Relaxed crystal structures

La2Ir2Pt2P3 (I-4m2), relaxed in r2SCAN:
{"group": "I-4m2", "cell": {"a": 4.11, "c": 19.513}, "sites": [["La", "4e", 0, 0, 0.1272], ["Ir", "4f", 0, 0.5, 0.501], ["Pt", "4e", 0, 0, 0.3073], ["P", "2c", 0, 0.5, 0.25], ["P", "4e", 0, 0, 0.4293]]}

La2Co2Ni2P3 (I-4m2), relaxed in r2SCAN:
{"group": "I-4m2", "cell": {"a": 3.984, "c": 18.419}, "sites": [["La", "4e", 0, 0, 0.1276], ["Co", "4f", 0, 0.5, 0.5003], ["Ni", "4e", 0, 0, 0.3045], ["P", "2c", 0, 0.5, 0.25], ["P", "4e", 0, 0, 0.431]]}

LaCoNiB2 (I-4m2), relaxed in r2SCAN:
{"group": "I-4m2", "cell": {"a": 3.517, "c": 10.666}, "sites": [["La", "2a", 0, 0, 0], ["Co", "2c", 0, 0.5, 0.25], ["Ni", "2d", 0, 0.5, 0.75], ["B", "4e", 0, 0, 0.3381]]}

LaFeCoB2 (I-4m2), relaxed in r2SCAN:
{"group": "I-4m2", "cell": {"a": 3.652, "c": 10.042}, "sites": [["La", "2a", 0, 0, 0], ["Co", "2c", 0, 0.5, 0.25], ["Fe", "2d", 0, 0.5, 0.75], ["B", "4e", 0, 0, 0.324]]}

LaCoNiSi2 (I-4m2), relaxed in r2SCAN:
{"group": "I-4m2", "cell": {"a": 4.077, "c": 9.799}, "sites": [["La", "2a", 0, 0, 0], ["Co", "2c", 0, 0.5, 0.25], ["Ni", "2d", 0, 0.5, 0.75], ["Si", "4e", 0, 0, 0.3646]]}

LaCoBeSi2 (I-4m2), relaxed in r2SCAN:
{"group": "I-4m2", "cell": {"a": 4.03, "c": 9.935}, "sites": [["La", "2a", 0, 0, 0], ["Co", "2c", 0, 0.5, 0.25], ["Be", "2d", 0, 0.5, 0.75], ["Si", "4e", 0, 0, 0.3688]]}

LaNiRuSi2 (I-4m2), relaxed in r2SCAN:
{"group": "I-4m2", "cell": {"a": 4.035, "c": 10.473}, "sites": [["La", "2a", 0, 0, 0], ["Ru", "2c", 0, 0.5, 0.25], ["Ni", "2d", 0, 0.5, 0.75], ["Si", "4e", 0, 0, 0.3661]]}

LaCoRuSi2 (I-4m2), relaxed in r2SCAN:
{"group": "I-4m2", "cell": {"a": 4.083, "c": 10.191}, "sites": [["La", "2a", 0, 0, 0], ["Ru", "2c", 0, 0.5, 0.25], ["Co", "2d", 0, 0.5, 0.75], ["Si", "4e", 0, 0, 0.3607]]}

LaFeCoSi2 (I-4m2), relaxed in r2SCAN:
{"group": "I-4m2", "cell": {"a": 4.032, "c": 10.084}, "sites": [["La", "2a", 0, 0, 0], ["Fe", "2c", 0, 0.5, 0.25], ["Co", "2d", 0, 0.5, 0.75], ["Si", "4e", 0, 0, 0.3591]]}

LaFeRuSi2 (I-4m2), relaxed in r2SCAN:
{"group": "I-4m2", "cell": {"a": 4.081, "c": 10.414}, "sites": [["La", "2a", 0, 0, 0], ["Ru", "2c", 0, 0.5, 0.25], ["Fe", "2d", 0, 0.5, 0.75], ["Si", "4e", 0, 0, 0.3675]]}
